Relaxed structures: P4/mbm YB4(100) on Fddd RuGa2(001)

2 cells of YB4(100) on 3 of RuGa2(001), with [01-1] along [010]; the film is strained by +1.6% and −0.4% in the plane and −0.2% along its normal. The learned potential PET-MAD placed the film on the substrate, for up to three pairs of terminations. DFT then relaxed up to 6 Å on each side of the interface, with the rest of the substrate held and the rest of the film rigid, and the same atoms of each slab alone.

The interface (64 B, 66 Ga, 33 Ru and 16 Y atoms), relaxed in r2SCAN+rVV10:
179
Lattice="7.0631 4.0816 0 -7.0696 4.0816 0 0 0 50.4" pbc="T T F"
Ga -1.219 3.422 6.723
Ga 3.492 3.422 6.723
Ga -3.503 4.741 6.725
Ga 1.208 4.741 6.725
Ga 5.919 4.741 6.725
Ga 1.133 7.504 6.723
Ru 1.173 2.041 6.947
Ru -1.186 6.122 6.947
Ru 3.525 6.122 6.947
Ga -4.717 2.746 8.996
Ga -0.007 2.746 8.996
Ga 4.704 2.746 8.996
Ga -4.723 5.417 8.996
Ga -0.012 5.417 8.996
Ga 4.699 5.417 8.996
Ru -2.362 4.079 9.079
Ru 2.349 4.079 9.079
Ru 7.06 4.079 9.079
Ga -0.023 1.357 11.184
Ga -2.335 2.723 11.184
Ga 2.375 2.723 11.184
Ru -4.715 4.082 11.219
Ru -0.004 4.082 11.219
Ru 4.707 4.082 11.219
Ga -2.381 5.439 11.184
Ga 2.329 5.439 11.184
Ga 0.017 6.804 11.184
Ga 1.195 0.69 13.353
Ru -1.179 2.041 13.353
Ru 3.532 2.041 13.353
Ga -3.553 3.391 13.353
Ga 1.157 3.391 13.353
Ga 5.868 3.391 13.353
Ga -1.164 4.772 13.353
Ga 3.547 4.772 13.353
Ru 1.173 6.122 13.353
Ga -1.161 0.691 15.52
Ru -3.535 2.041 15.52
Ru 1.176 2.041 15.52
Ga -1.198 3.391 15.52
Ga 3.513 3.391 15.52
Ga -3.519 4.772 15.52
Ga 1.192 4.772 15.52
Ru -1.183 6.122 15.52
Ga 1.154 7.473 15.52
Ru 0 0 17.687
Ga 2.337 1.35 17.687
Ga -4.695 2.731 17.687
Ga 0.016 2.731 17.687
Ga 4.726 2.731 17.687
Ru -2.359 4.082 17.687
Ru 2.352 4.082 17.687
Ga -0.022 5.432 17.687
Ga 4.689 5.432 17.687
Ga -0.019 1.35 19.855
Ga -2.34 2.731 19.855
Ga 2.371 2.731 19.855
Ru -4.714 4.082 19.855
Ru -0.003 4.082 19.855
Ru 4.708 4.082 19.855
Ga -2.377 5.432 19.855
Ga 2.334 5.432 19.855
Ga 0.012 6.813 19.855
Ga 1.195 0.69 22.021
Ru -1.179 2.041 22.021
Ru 3.532 2.041 22.021
Ga -3.553 3.391 22.021
Ga 1.157 3.391 22.021
Ga 5.868 3.391 22.021
Ga -1.164 4.772 22.021
Ga 3.547 4.772 22.021
Ru 1.173 6.122 22.021
Ga -1.155 0.682 24.207
Ru 1.173 2.032 24.196
Ga -1.174 3.378 24.154
Ga 3.463 3.407 24.16
Ga -3.531 4.778 24.178
Ga 1.157 4.795 24.234
Ru -1.153 6.116 24.186
Ru 3.524 6.11 24.186
Ga 1.154 7.479 24.196
Ga 4.738 2.836 26.247
Ru -2.328 4.042 26.259
Ga 2.343 1.381 26.381
Ga 0.014 2.778 26.363
Ru 2.335 4.056 26.379
Ga 4.686 5.442 26.387
Ga 2.359 6.793 26.358
Ru 0.013 8.133 26.42
Ga -0.027 5.482 26.515
Ga -2.349 5.469 28.229
Ga 0.143 1.367 28.531
Ga -2.391 2.849 28.482
Ru -4.617 4.044 28.489
Ru 4.603 4.021 28.543
Ga 2.265 5.404 28.606
Ga 2.35 2.742 28.721
Ru -0.043 3.993 28.677
Ga 0.101 7.019 28.983
B -3.833 3.712 30.568
B 3.464 3.741 30.578
Y -1.741 5.71 30.84
Y -1.707 1.6 30.863
B 0.172 3.751 31.161
B 0.155 7.69 31.382
B 1.839 3.713 31.483
B -5.254 3.683 31.583
B -4.017 2.488 31.831
B 3.038 2.488 31.792
B -4.032 4.905 31.848
B 3.051 4.907 31.82
B -2.768 3.695 32.101
B 4.295 3.672 32.179
B -1.043 3.695 32.425
B 5.968 3.671 32.505
Y 0.874 1.66 33.12
B -4.25 3.689 33.108
B 2.808 3.688 33.079
Y 0.874 5.694 33.124
B -0.719 3.674 34.138
Y -2.728 1.629 34.164
B 6.35 3.683 34.171
Y -2.735 5.727 34.16
B -4.589 3.679 34.797
B 2.459 3.671 34.776
B -6.268 3.675 35.134
B 0.79 3.674 35.133
B -0.44 0.807 35.402
B -0.45 2.462 35.394
B -0.452 4.886 35.392
B -0.446 6.541 35.395
B -1.693 3.676 35.669
B 5.378 3.676 35.684
B -3.365 3.682 36.023
B 3.701 3.682 36.023
Y 1.804 1.633 36.692
B -0.193 3.67 36.653
Y 1.801 5.715 36.692
B -0.196 7.751 36.653
Y -1.723 1.633 37.667
B -3.726 3.668 37.702
B 3.341 3.668 37.702
Y -1.727 5.715 37.667
B 0.166 3.681 38.333
B 0.162 7.762 38.333
B -5.222 3.676 38.675
B 1.844 3.676 38.675
B -3.981 2.455 38.953
B 3.085 2.455 38.953
B -3.981 4.889 38.953
B 3.085 4.889 38.953
B -2.742 3.672 39.209
B 4.324 3.672 39.209
B -1.074 3.676 39.575
B 5.993 3.676 39.575
Y 0.811 1.633 40.233
B -4.24 3.674 40.172
B 2.827 3.674 40.172
Y 0.808 5.715 40.233
Y -2.63 1.632 41.246
Y -2.633 5.714 41.246
B -0.68 3.672 41.251
B -0.683 7.754 41.251
B -4.576 3.674 41.864
B 2.49 3.674 41.864
B -6.25 3.671 42.145
B 0.816 3.671 42.145
B -0.427 0.802 42.543
B -0.429 2.46 42.541
B -0.43 4.883 42.543
B -0.432 6.541 42.541
B -3.307 3.672 42.913
B -1.643 3.671 42.884
B 3.759 3.672 42.913
B 5.423 3.671 42.884
Y 1.765 1.632 43.681
B -0.012 3.672 43.712
Y 1.762 5.713 43.681
B -0.015 7.754 43.712

The strained slab of P4/mbm YB4(100) alone (64 B and 16 Y atoms), relaxed in r2SCAN+rVV10:
80
Lattice="7.0631 4.0816 0 -7.0696 4.0816 0 0 0 26.88" pbc="T T F"
Y -1.816 1.589 6.903
B -3.532 3.628 6.862
B 3.535 3.628 6.862
Y -1.819 5.67 6.903
B -5.17 3.627 7.691
B 1.896 3.627 7.691
B 0.243 3.626 7.752
B 0.24 7.707 7.753
B -3.95 2.417 8.05
B 3.116 2.416 8.05
B -3.951 4.839 8.049
B 3.115 4.84 8.049
B -2.722 3.628 8.46
B 4.344 3.628 8.46
B -1.049 3.628 8.759
B 6.017 3.628 8.759
B -4.216 3.628 9.34
B 2.851 3.628 9.34
Y 0.91 1.586 9.381
Y 0.907 5.667 9.381
Y -2.713 1.588 10.399
B -0.717 3.626 10.442
Y -2.716 5.67 10.399
B -0.72 7.708 10.442
B -4.612 3.63 11.032
B 2.454 3.629 11.032
B -6.274 3.628 11.406
B 0.792 3.628 11.406
B -0.447 0.757 11.662
B -0.449 2.413 11.662
B -0.45 4.839 11.662
B -0.452 6.495 11.662
B -1.695 3.628 11.946
B 5.372 3.628 11.946
B -3.369 3.636 12.285
B 3.697 3.636 12.285
B -0.197 3.624 12.915
B -0.2 7.705 12.915
Y 1.801 1.587 12.954
Y 1.797 5.669 12.954
Y -1.727 1.587 13.929
Y -1.73 5.669 13.929
B -3.73 3.622 13.964
B 3.337 3.622 13.964
B 0.162 3.635 14.595
B 0.159 7.716 14.595
B -5.226 3.63 14.937
B 1.84 3.63 14.937
B -3.985 2.409 15.215
B 3.081 2.409 15.215
B -3.985 4.843 15.215
B 3.081 4.843 15.215
B -2.746 3.626 15.471
B 4.32 3.626 15.471
B -1.078 3.63 15.838
B 5.989 3.63 15.838
B -4.244 3.627 16.435
B 2.823 3.627 16.435
Y 0.807 1.587 16.495
Y 0.804 5.669 16.495
Y -2.634 1.586 17.508
B -0.684 3.626 17.513
Y -2.637 5.668 17.508
B -0.687 7.708 17.513
B -4.58 3.628 18.126
B 2.487 3.628 18.126
B -6.254 3.624 18.407
B 0.812 3.624 18.407
B -0.431 0.756 18.805
B -0.432 2.414 18.804
B -0.434 4.837 18.805
B -0.436 6.495 18.804
B -1.647 3.625 19.146
B 5.419 3.625 19.146
B -3.311 3.626 19.175
B 3.755 3.626 19.175
Y 1.761 1.586 19.943
Y 1.758 5.667 19.943
B -0.016 3.626 19.974
B -0.019 7.708 19.974
